Relaxed crystal structures

Cu2MnSn3O8 (R-3m), relaxed in r2SCAN+U:
{"group": "R-3m", "cell": {"a": 6.306, "c": 15.482}, "sites": [["Mn", "3a", 0, 0, 0], ["Sn", "9d", 0.5, 0, 0.5], ["Cu", "6c", 0, 0, 0.383], ["O", "6c", 0, 0, 0.2389], ["O", "18h", 0.1504, 0.8496, 0.0939]]}

LiCuMnSnO4 (I-4), relaxed in r2SCAN+U:
{"group": "I-4", "cell": {"a": 4.654, "c": 9.47}, "sites": [["Cu", "2a", 0, 0, 0], ["Sn", "2b", 0, 0, 0.5], ["Li", "2c", 0, 0.5, 0.25], ["Mn", "2d", 0, 0.5, 0.75], ["O", "8g", 0.2568, 0.2697, 0.1268]]}

SnO2 (I-42d), relaxed in r2SCAN+U:
{"group": "I-42d", "cell": {"a": 5.782, "c": 8.02}, "sites": [["Sn", "4a", 0, 0, 0], ["O", "8d", 0.1427, 0.25, 0.125]]}

CuZnMnGaO4 (I-4), relaxed in r2SCAN+U:
{"group": "I-4", "cell": {"a": 4.682, "c": 8.908}, "sites": [["Cu", "2a", 0, 0, 0], ["Ga", "2b", 0, 0, 0.5], ["Zn", "2c", 0, 0.5, 0.25], ["Mn", "2d", 0, 0.5, 0.75], ["O", "8g", 0.2661, 0.2825, 0.1225]]}

CuZnMnGaO4 (I-4), relaxed in HSEsol:
{"group": "I-4", "cell": {"a": 4.628, "c": 8.861}, "sites": [["Cu", "2a", 0, 0, 0], ["Ga", "2b", 0, 0, 0.5], ["Zn", "2c", 0, 0.5, 0.25], ["Mn", "2d", 0, 0.5, 0.75], ["O", "8g", 0.2661, 0.2807, 0.1224]]}

NaCuMnGeO4 (I-4), relaxed in r2SCAN+U:
{"group": "I-4", "cell": {"a": 4.95, "c": 8.437}, "sites": [["Na", "2a", 0, 0, 0], ["Ge", "2b", 0, 0, 0.5], ["Cu", "2c", 0, 0.5, 0.25], ["Mn", "2d", 0, 0.5, 0.75], ["O", "8g", 0.3005, 0.2877, 0.1203]]}

CuZnMnGaO4 (I-4), relaxed in r2SCAN+U:
{"group": "I-4", "cell": {"a": 4.482, "c": 9.676}, "sites": [["Zn", "2a", 0, 0, 0], ["Ga", "2b", 0, 0, 0.5], ["Cu", "2c", 0, 0.5, 0.25], ["Mn", "2d", 0, 0.5, 0.75], ["O", "8g", 0.2662, 0.2566, 0.111]]}

CuMgMnGaO4 (I-4), relaxed in r2SCAN+U:
{"group": "I-4", "cell": {"a": 4.691, "c": 8.875}, "sites": [["Cu", "2a", 0, 0, 0], ["Ga", "2b", 0, 0, 0.5], ["Mg", "2c", 0, 0.5, 0.25], ["Mn", "2d", 0, 0.5, 0.75], ["O", "8g", 0.2662, 0.284, 0.1233]]}

CuMgMnGaO4 (I-4), relaxed in HSEsol:
{"group": "I-4", "cell": {"a": 4.637, "c": 8.827}, "sites": [["Cu", "2a", 0, 0, 0], ["Ga", "2b", 0, 0, 0.5], ["Mg", "2c", 0, 0.5, 0.25], ["Mn", "2d", 0, 0.5, 0.75], ["O", "8g", 0.2662, 0.2816, 0.1229]]}

NaCuMnGeO4 (Pc), relaxed in r2SCAN+U:
{"group": "Pn", "cell": {"a": 6.953, "b": 5.62, "c": 5.332, "beta": 90.02}, "sites": [["Ge", "2a", 0, 0.8195, 0], ["Na", "2a", 0.4999, 0.8301, -0.0132], ["Cu", "2a", 0.2442, 0.3215, -0.0086], ["Mn", "2a", 0.753, 0.3332, -0.0059], ["O", "2a", 0.006, 0.7885, 0.3292], ["O", "2a", 0.4914, 0.8751, 0.4216], ["O", "2a", 0.2926, 0.3225, 0.3843], ["O", "2a", 0.7074, 0.3145, 0.3745]]}

NaCuMnGeO4 (P2/c), relaxed in r2SCAN+U:
{"group": "P2/c", "cell": {"a": 11.087, "b": 6.249, "c": 5.164, "beta": 89.95}, "sites": [["Cu", "2e", 0, 0.099, 0.25], ["Cu", "2e", 0, 0.678, 0.25], ["Na", "2f", 0.5, 0.1265, 0.25], ["Na", "2f", 0.5, 0.6192, 0.25], ["Ge", "4g", 0.2628, 0.1214, 0.5772], ["Mn", "4g", 0.2501, 0.6159, 0.5828], ["O", "4g", 0.1704, 0.1005, 0.2598], ["O", "4g", 0.1646, 0.6643, 0.2182], ["O", "4g", 0.3533, 0.1029, 0.897], ["O", "4g", 0.3583, 0.6581, 0.9363]]}
